Relaxed surfaces of Ta8O (I4/mmm)

Miller indices refer to the conventional cell with roughly a = 6.6 Å, c = 7.1 Å. A slab's termination, or an adsorbate's site, needn't be the most stable one. Unless it was free, the lattice is the bulk crystal's, which may come from another functional.

A (101) slab (3 O and 24 Ta atoms), relaxed in r2SCAN with the first 9 atoms held:
27
Lattice="5.8154 0 0 2.1367 5.4087 0 0 0 28.1177" pbc="T T F"
O 3.679 2.502 12.245
Ta 5.47 1.794 13.413
Ta 3.679 4.429 13.413
Ta 6.586 4.48 13.444
Ta 2.442 1.661 13.633
Ta 0.642 0.437 15.653
Ta 4.45 3.026 15.841
Ta 3.429 0.303 15.873
Ta 1.542 3.078 15.873
O 0.127 0.087 7.599
Ta 5.685 1.798 8.681
Ta 6.659 4.529 8.709
Ta 3.761 4.627 8.681
Ta 2.797 1.902 8.892
Ta 4.899 3.332 10.837
Ta 0.757 0.515 11.056
Ta 3.671 0.556 11.075
Ta 1.866 3.21 11.075
O 7.352 5.001 17.027
Ta 5.213 1.528 18.218
Ta 2.298 1.563 18.228
Ta 3.337 4.286 18.218
Ta 6.126 4.166 18.428
Ta 0.275 0.187 20.488
Ta 3.101 0.234 20.519
Ta 1.357 2.798 20.519
Ta 4.285 2.915 20.485

A (101) slab (6 O and 48 Ta atoms), relaxed in r2SCAN:
54
Lattice="5.8154 0 0 1.542 10.8174 0 0 0 29.2854" pbc="T T F"
O 1.645 10.701 7.616
Ta 1.593 0.77 8.683
Ta 4.482 0.878 8.698
Ta 1.467 8.984 8.686
Ta 0.606 3.538 8.811
Ta 3.538 3.591 8.767
Ta 2.497 6.214 8.787
Ta 5.437 6.157 8.773
Ta 4.393 8.87 8.863
Ta 2.767 2.067 10.834
Ta 6.442 7.489 10.868
Ta 2.302 10.297 11.045
Ta 5.556 2.197 11.052
Ta 1.54 4.843 11.076
Ta 4.452 4.886 11.059
Ta 3.411 7.602 11.08
Ta 5.218 10.258 11.054
O 1.533 2.903 12.241
O 5.222 8.324 12.275
Ta 4.446 0.929 13.418
Ta 1.541 0.986 13.396
Ta 3.328 3.612 13.4
Ta 2.321 6.336 13.444
Ta 5.226 6.394 13.415
Ta 7.006 9.02 13.409
Ta 6.119 3.746 13.641
Ta 3.981 9.159 13.643
Ta 4.323 4.974 15.644
Ta 2.187 10.378 15.642
Ta 2.305 2.384 15.842
Ta 5.215 2.326 15.871
Ta 1.298 5.108 15.885
Ta 3.085 7.733 15.89
Ta 5.995 7.79 15.867
Ta 4.977 10.517 15.876
O 5.22 0.396 17.011
O 3.093 5.816 17.044
Ta 1.215 1.118 18.205
Ta 5.989 3.834 18.227
Ta 3.086 3.877 18.209
Ta 4.885 6.523 18.234
Ta 3.866 9.24 18.24
Ta 6.765 9.279 18.231
Ta 4 1.23 18.417
Ta 1.859 6.653 18.452
Ta 1.775 10.667 20.422
Ta 2.129 2.505 20.499
Ta 5.005 2.562 20.513
Ta 1.088 5.129 20.519
Ta 4.02 5.181 20.474
Ta 5.96 7.841 20.588
Ta 3.033 7.95 20.603
Ta 4.701 10.553 20.6
O 4.523 8.836 21.669

A (110) slab (3 O and 24 Ta atoms), relaxed in r2SCAN with the first 9 atoms held:
27
Lattice="5.8154 0 0 -1.542 5.6073 0 0 0 26.5231" pbc="T T F"
Ta 2.908 0 12.135
Ta -0.771 2.804 12.135
Ta 2.137 2.804 12.075
Ta 0 0 12.195
O 0 0 14.448
Ta 4.024 1.366 14.448
Ta 1.237 1.623 14.448
Ta 3.037 3.985 14.448
Ta 0.25 4.242 14.448
Ta 0 0 7.518
Ta 2.908 0 7.621
Ta -0.771 2.804 7.621
Ta 2.137 2.804 7.618
Ta 0.896 1.176 9.809
Ta 3.921 1.444 9.815
O 2.137 2.804 9.808
Ta 0.353 4.163 9.815
Ta 3.377 4.432 9.809
Ta 0 0 16.71
Ta 2.908 0 16.79
Ta -0.771 2.804 16.79
Ta 2.137 2.804 16.821
Ta 3.927 1.439 18.94
Ta 0.346 4.168 18.94
Ta 0.89 1.167 19.041
Ta 3.384 4.44 19.041
O 2.137 2.804 19.388

A (112) slab (4 O and 32 Ta atoms), relaxed in r2SCAN:
36
Lattice="5.8154 0 0 0 9.2506 0 0 0 26.1872" pbc="T T F"
Ta 1.834 0 7.76
Ta 4.751 0 7.861
O 3.827 4.625 8.81
Ta 3.604 2.422 8.936
Ta 3.604 6.828 8.936
Ta 0.726 2.227 9.054
Ta 0.726 7.023 9.054
Ta 2.793 0 10.157
Ta 2.359 4.625 10.334
Ta 5.332 4.625 10.257
Ta 5.565 0 10.412
Ta 1.551 2.247 11.706
Ta 4.441 2.318 11.694
Ta 4.441 6.933 11.694
Ta 1.551 7.004 11.706
O 1.573 0 11.794
Ta 0.644 4.625 12.818
Ta 3.339 0 13.106
Ta 3.424 4.625 13.082
Ta 0.303 0 13.369
O 5.19 4.625 14.394
Ta 2.322 2.307 14.493
Ta 5.212 2.379 14.481
Ta 2.322 6.943 14.493
Ta 5.212 6.872 14.481
Ta 1.198 4.625 15.775
Ta 1.431 0 15.93
Ta 4.403 0 15.853
Ta 3.97 4.625 16.031
Ta 0.221 2.398 17.133
Ta 0.221 6.853 17.133
Ta 3.159 2.203 17.251
Ta 3.159 7.048 17.251
O 2.936 0 17.378
Ta 2.012 4.625 18.326
Ta 4.928 4.625 18.427

A (001) slab (6 O and 48 Ta atoms), relaxed in r2SCAN:
54
Lattice="9.2506 0 0 0 9.2506 0 0 0 25.4752" pbc="T T F"
Ta 4.397 0 7.822
Ta 2.313 2.313 7.815
Ta 0.228 4.625 7.822
Ta 2.313 6.938 7.815
O 8.938 0 8.969
O 4.938 4.625 8.969
Ta 2.266 0 9.316
Ta 9.247 2.199 9.259
Ta 4.629 2.426 9.259
Ta 2.359 4.625 9.316
Ta 4.629 6.825 9.259
Ta 9.247 7.051 9.259
Ta 6.957 0 9.412
Ta 6.919 4.625 9.412
Ta 4.608 0 10.705
Ta 0.018 4.625 10.705
Ta 2.313 2.313 10.976
Ta 6.938 2.313 11.017
Ta 2.313 6.938 10.976
Ta 6.938 6.938 11.017
Ta 0.016 0 11.171
Ta 4.61 4.625 11.171
Ta 2.37 0 12.738
O 4.622 0 12.738
Ta 6.861 0 12.738
Ta 0.039 2.347 12.738
Ta 4.586 2.279 12.738
O 0.003 4.625 12.738
Ta 2.256 4.625 12.738
Ta 7.015 4.625 12.738
Ta 0.039 6.904 12.738
Ta 4.586 6.972 12.738
Ta 0.016 0 14.304
Ta 4.61 4.625 14.304
Ta 2.313 2.313 14.499
Ta 6.938 2.313 14.459
Ta 2.313 6.938 14.499
Ta 6.938 6.938 14.459
Ta 4.608 0 14.77
Ta 0.018 4.625 14.77
Ta 6.957 0 16.063
Ta 6.919 4.625 16.063
Ta 2.266 0 16.159
Ta 9.247 2.199 16.216
Ta 4.629 2.426 16.216
Ta 2.359 4.625 16.159
Ta 4.629 6.825 16.216
Ta 9.247 7.051 16.216
O 8.938 0 16.506
O 4.938 4.625 16.506
Ta 4.397 0 17.653
Ta 2.313 2.313 17.661
Ta 0.228 4.625 17.653
Ta 2.313 6.938 17.661
